Relaxed surfaces of Ti4AlPbC2 (P63/mmc)

Miller indices refer to the conventional cell with roughly a = 3.1 Å, c = 27.4 Å. A slab's termination, or an adsorbate's site, needn't be the most stable one. Unless it was free, the lattice is the bulk crystal's, which may come from another functional.

A (10-17) slab (10 Al, 20 C, 10 Pb and 40 Ti atoms), relaxed in r2SCAN with the first 30 atoms held:
80
Lattice="3.142 0 0 1.571 33.5603 0 0 0 25.6274" pbc="T T F"
Ti 3.142 4.213 10.782
C 1.571 2.812 10.918
Ti 3.142 1.358 11.017
C 1.571 19.335 11.291
Pb 1.571 6.742 11.424
C 3.142 27.71 11.556
Ti 3.142 12.127 11.831
C 1.571 10.672 11.93
Ti 3.142 9.272 12.066
Ti 1.571 17.366 12.137
Al 1.571 14.489 12.357
Ti 3.142 25.794 12.439
Pb 3.142 22.75 12.544
Ti 3.142 19.706 12.649
Al 1.571 31.011 12.731
Ti 1.571 2.668 13.022
Ti 1.571 28.135 12.951
C 3.142 1.268 13.158
Ti 3.142 33.374 13.257
C 3.142 17.79 13.532
Pb 3.142 5.198 13.664
C 1.571 26.165 13.797
Ti 1.571 10.582 14.071
C 3.142 9.128 14.17
Ti 1.571 7.727 14.306
Ti 3.142 15.821 14.378
Al 3.142 12.944 14.598
Ti 1.571 24.25 14.68
Pb 1.571 21.206 14.784
Ti 1.571 18.162 14.889
C 1.571 13.596 7.447
Pb 3.142 25.928 7.542
Ti 3.142 15.001 7.561
Ti 3.142 12.229 7.693
Ti 1.571 20.322 7.78
Ti 3.142 28.792 8.025
Al 1.571 17.285 8.144
Ti 3.142 22.625 8.112
Al 3.142 0.373 8.452
C 3.142 4.346 8.607
Ti 1.571 31.105 8.563
Ti 1.571 5.689 8.708
Pb 3.142 8.463 8.667
Ti 1.571 2.891 8.825
C 3.142 20.818 9.072
C 1.571 29.211 9.341
Ti 1.571 13.614 9.643
C 3.142 12.159 9.743
Ti 1.571 10.75 9.834
Ti 3.142 18.866 9.93
Pb 1.571 24.37 10.039
Al 3.142 15.943 10.226
Ti 1.571 27.309 10.182
Ti 1.571 21.251 10.412
Al 3.142 32.52 10.498
Ti 3.142 29.663 10.717
Al 3.142 29.552 14.848
Ti 3.142 26.644 15.152
Ti 3.142 1.171 15.299
Ti 1.571 31.87 15.44
C 3.142 33.331 15.369
C 1.571 16.281 15.772
C 3.142 24.652 16.045
Pb 1.571 3.613 16.31
Ti 3.142 9.074 16.262
Ti 3.142 6.29 16.381
C 1.571 7.627 16.483
Al 1.571 11.509 16.616
Ti 1.571 14.363 16.763
Al 1.571 28.187 16.899
Ti 3.142 16.751 17.083
Ti 3.142 22.789 17.196
Pb 3.142 19.678 17.334
Ti 1.571 25.194 17.31
Ti 3.142 33.19 17.442
Ti 3.142 30.412 17.531
C 1.571 31.765 17.615
C 3.142 14.982 17.766
C 1.571 23.456 18.129
Pb 3.142 1.943 18.672

A (10-19) slab (12 Al, 24 C, 12 Pb and 48 Ti atoms), relaxed in r2SCAN with the first 40 atoms held:
96
Lattice="3.142 0 0 1.571 36.9218 0 0 0 26.7266" pbc="T T F"
C 1.571 27.527 11.118
Ti 1.571 19.449 11.231
Ti 3.142 7.358 11.423
C 1.571 8.765 11.458
Ti 3.142 10.22 11.536
Pb 1.571 22.484 11.497
Ti 3.142 34.747 11.458
C 1.571 36.202 11.536
Ti 1.571 0.687 11.571
Ti 1.571 25.518 11.762
C 1.571 17.441 11.875
Al 1.571 12.501 12.345
Pb 3.142 3.12 12.515
Ti 1.571 15.384 12.476
Ti 3.142 27.779 12.554
Al 3.142 30.661 12.685
C 3.142 25.722 13.155
Ti 3.142 17.644 13.268
Ti 1.571 5.553 13.459
C 3.142 6.96 13.494
Pb 3.142 20.679 13.533
Ti 1.571 32.942 13.494
Ti 1.571 8.416 13.572
C 3.142 34.398 13.572
Ti 1.571 35.804 13.607
Ti 3.142 23.713 13.798
C 3.142 15.636 13.911
Al 3.142 10.696 14.382
Ti 3.142 13.579 14.512
Pb 1.571 1.316 14.551
Ti 1.571 25.974 14.59
Al 1.571 28.856 14.721
C 1.571 23.917 15.191
Ti 1.571 15.84 15.304
Ti 3.142 3.748 15.495
C 1.571 5.155 15.53
Ti 3.142 31.137 15.53
Ti 3.142 6.611 15.608
Pb 1.571 18.874 15.569
C 1.571 32.593 15.608
Pb 1.571 26.343 7.004
C 3.142 2.914 7.414
Ti 3.142 10.813 7.444
C 1.571 12.209 7.368
Ti 1.571 1.512 7.494
Ti 1.571 4.254 7.618
Ti 3.142 13.584 7.636
Pb 3.142 7.037 7.841
Ti 1.571 29.115 7.769
C 1.571 20.649 7.896
Al 1.571 15.764 8.513
Ti 1.571 18.822 8.504
Ti 3.142 31.307 8.594
Al 3.142 34.128 8.753
Ti 3.142 21.199 8.9
C 3.142 29.322 9.137
Pb 3.142 24.32 9.178
Ti 1.571 9.098 9.381
C 1.571 1.071 9.518
C 3.142 10.505 9.468
Ti 1.571 11.954 9.545
Ti 1.571 36.531 9.455
Ti 3.142 2.516 9.588
Ti 3.142 27.298 9.706
C 3.142 19.214 9.825
Pb 1.571 5.115 10.32
Al 3.142 14.197 10.403
Ti 3.142 17.117 10.466
Ti 1.571 29.578 10.549
Al 1.571 32.449 10.677
Ti 3.142 34.006 15.699
Ti 1.571 21.934 15.822
C 1.571 13.853 15.931
Al 1.571 8.934 16.415
Ti 1.571 11.807 16.529
Al 3.142 27.331 16.498
Ti 3.142 24.237 16.569
Pb 1.571 36.329 16.974
C 3.142 22.167 17.237
Ti 3.142 14.107 17.312
Ti 1.571 2.072 17.38
Ti 1.571 29.418 17.463
C 3.142 3.39 17.646
Ti 1.571 4.853 17.599
C 3.142 30.756 17.688
Ti 1.571 32.201 17.662
C 3.142 12.123 17.935
Pb 3.142 16.994 17.937
Al 1.571 25.868 18.116
Ti 3.142 20.193 18.156
Al 3.142 7.305 18.269
Ti 3.142 10.147 18.502
Ti 1.571 22.567 18.545
Pb 3.142 34.363 19.128
C 1.571 20.753 19.163
Ti 1.571 12.312 19.276

A (11-24) slab (14 Al, 28 C, 14 Pb and 56 Ti atoms), relaxed in r2SCAN:
112
Lattice="5.442 0 0 0 28.337 0 0 0 25.8697" pbc="T T F"
Ti 4.797 1.261 7.52
Ti 0.645 15.43 7.52
Pb 5.305 12.688 7.739
Pb 0.138 26.856 7.739
C 0.932 2.385 7.759
C 4.51 16.554 7.759
Ti 2.552 3.504 8.116
Ti 2.89 17.673 8.116
Ti 1.792 0.917 8.943
Ti 3.65 15.086 8.943
Al 4.171 5.553 9.007
Ti 2.567 7.789 9.039
Al 1.271 19.721 9.007
Ti 2.876 21.957 9.039
C 3.614 2.01 9.054
C 1.829 16.178 9.054
C 0.906 8.898 9.239
C 4.536 23.067 9.239
Ti 4.713 10.012 9.32
Ti 0.729 24.181 9.32
Pb 2.648 12.345 9.375
Pb 2.794 26.513 9.375
Ti 5.424 3.126 9.481
Ti 0.018 17.295 9.481
Al 1.637 5.305 10.086
Al 3.805 19.474 10.086
Ti 4.524 0.58 10.349
Ti 0.918 14.749 10.349
Ti 5.419 7.542 10.474
Ti 0.023 21.71 10.474
C 3.628 8.718 10.584
C 1.814 22.887 10.584
C 0.914 1.632 10.681
C 4.528 15.8 10.681
Ti 2.742 2.767 10.93
Ti 1.829 9.762 10.851
Ti 2.7 16.936 10.93
Ti 3.613 23.931 10.851
Pb 5.417 12.11 11.245
Pb 0.025 26.279 11.245
Al 4.546 4.953 11.601
Al 0.896 19.121 11.601
Ti 1.837 0.221 11.922
Ti 2.732 7.223 11.921
Ti 3.606 14.389 11.922
Ti 2.71 21.391 11.921
C 3.642 1.272 12.164
C 0.922 8.374 12.198
C 1.8 15.44 12.164
C 4.52 22.543 12.198
Ti 0.006 2.383 12.421
Ti 4.519 9.415 12.407
Ti 5.436 16.551 12.421
Ti 0.923 23.583 12.407
Al 1.809 4.646 12.935
Pb 2.721 11.73 12.935
Al 3.633 18.814 12.935
Pb 2.721 25.898 12.935
Ti 0.006 6.908 13.448
Ti 5.436 21.077 13.448
Ti 0.923 14.045 13.463
Ti 4.519 28.214 13.463
C 0.922 0.917 13.671
C 3.642 8.02 13.706
C 4.52 15.085 13.671
C 1.8 22.188 13.706
Ti 2.732 2.069 13.949
Ti 1.837 9.07 13.947
Ti 2.71 16.237 13.949
Ti 3.606 23.239 13.947
Al 4.546 4.338 14.268
Al 0.896 18.507 14.268
Pb 0.025 11.349 14.624
Pb 5.417 25.518 14.624
Ti 2.742 6.524 14.94
Ti 2.7 20.693 14.94
Ti 3.613 13.698 15.018
Ti 1.829 27.866 15.018
C 0.914 7.659 15.189
C 4.528 21.828 15.189
C 3.628 0.573 15.286
C 1.814 14.742 15.286
Ti 5.419 1.75 15.395
Ti 0.023 15.918 15.395
Ti 4.524 8.711 15.521
Ti 0.918 22.879 15.521
Al 1.637 3.986 15.784
Al 3.805 18.155 15.784
Ti 5.424 6.165 16.389
Ti 0.018 20.333 16.389
Pb 2.794 11.115 16.494
Ti 0.729 13.448 16.549
Pb 2.648 25.284 16.494
Ti 4.713 27.616 16.549
C 0.906 0.393 16.631
C 4.536 14.562 16.631
Ti 2.567 1.502 16.83
C 3.614 7.281 16.816
Ti 2.876 15.671 16.83
C 1.829 21.45 16.816
Al 4.171 3.738 16.862
Ti 1.792 8.374 16.926
Al 1.271 17.907 16.862
Ti 3.65 22.543 16.926
Ti 2.552 5.787 17.754
Ti 2.89 19.956 17.754
C 0.932 6.906 18.111
Pb 0.138 10.772 18.131
C 4.51 21.074 18.111
Pb 5.305 24.94 18.131
Ti 4.797 8.03 18.35
Ti 0.645 22.198 18.35

A (1 0 -1 10) slab (12 Al, 24 C, 12 Pb and 48 Ti atoms), relaxed in r2SCAN:
96
Lattice="3.142 0 0 0 38.7801 0 0 0 26.1301" pbc="T T F"
Pb 0 6.774 7.335
Pb 1.571 25.845 7.414
Ti 0 10.267 7.545
C 1.571 11.676 7.597
Ti 1.571 32.515 7.793
Ti 1.571 21.741 7.947
Ti 0 13.011 7.986
C 1.571 30.633 8.182
Al 1.571 35.244 8.207
Ti 1.571 28.635 8.488
C 1.571 19.938 8.576
C 1.571 0.261 8.989
Ti 0 37.577 9.023
Al 1.571 15.024 9.112
Ti 0 1.573 9.203
Ti 1.571 17.965 9.224
Ti 1.571 8.451 9.293
C 0 9.842 9.545
Pb 0 23.712 9.538
Ti 0 30.786 9.512
Pb 1.571 4.279 9.586
Ti 1.571 11.261 9.743
Ti 0 20.236 9.845
C 0 28.695 9.841
Al 0 33.565 9.947
Ti 0 26.636 10.211
C 0 18.249 10.55
Al 0 13.351 10.869
Ti 0 6.46 11.036
Ti 1.571 35.767 10.958
C 0 37.207 11.097
Ti 1.571 38.613 11.146
Ti 0 16.214 11.158
C 1.571 7.864 11.28
Ti 1.571 28.803 11.31
Ti 0 9.302 11.548
C 1.571 26.72 11.633
Al 1.571 31.7 11.757
Pb 1.571 21.646 11.902
Pb 0 2.292 11.958
Ti 1.571 18.465 11.971
Ti 1.571 24.689 12.116
Al 1.571 11.494 12.62
C 1.571 16.468 12.603
Ti 0 33.919 12.809
Ti 1.571 4.543 12.992
Ti 1.571 14.381 13.044
C 1.571 35.342 13.046
C 0 5.943 13.084
Ti 0 26.904 13.086
Ti 0 36.742 13.138
Ti 1.571 7.366 13.321
C 0 24.817 13.527
Al 0 29.791 13.51
Ti 0 16.596 14.014
Pb 1.571 0.213 14.172
Pb 0 19.639 14.228
Ti 0 22.82 14.159
Al 0 9.585 14.373
C 0 14.565 14.497
Ti 1.571 31.983 14.582
Ti 0 12.482 14.82
C 0 33.421 14.851
Ti 0 2.672 14.984
C 1.571 4.078 15.033
Ti 1.571 25.071 14.972
Ti 1.571 34.825 15.094
Ti 0 5.518 15.172
Al 1.571 27.934 15.261
C 1.571 23.036 15.58
Ti 1.571 14.649 15.919
Al 1.571 7.72 16.183
C 1.571 12.591 16.289
Ti 1.571 21.049 16.285
Ti 0 30.024 16.387
Pb 0 37.006 16.544
Ti 1.571 10.499 16.618
Pb 1.571 17.573 16.592
C 1.571 31.443 16.585
Ti 0 32.834 16.837
Ti 1.571 0.932 16.927
Ti 0 23.32 16.906
Al 0 26.261 17.018
C 0 2.244 17.141
Ti 1.571 3.708 17.108
Ti 0 12.65 17.642
C 0 21.347 17.554
Al 0 6.041 17.923
C 0 10.652 17.948
Ti 1.571 28.274 18.144
Ti 0 19.544 18.183
Ti 0 8.77 18.337
C 0 29.609 18.533
Ti 1.571 31.018 18.585
Pb 0 15.44 18.716
Pb 1.571 34.511 18.796
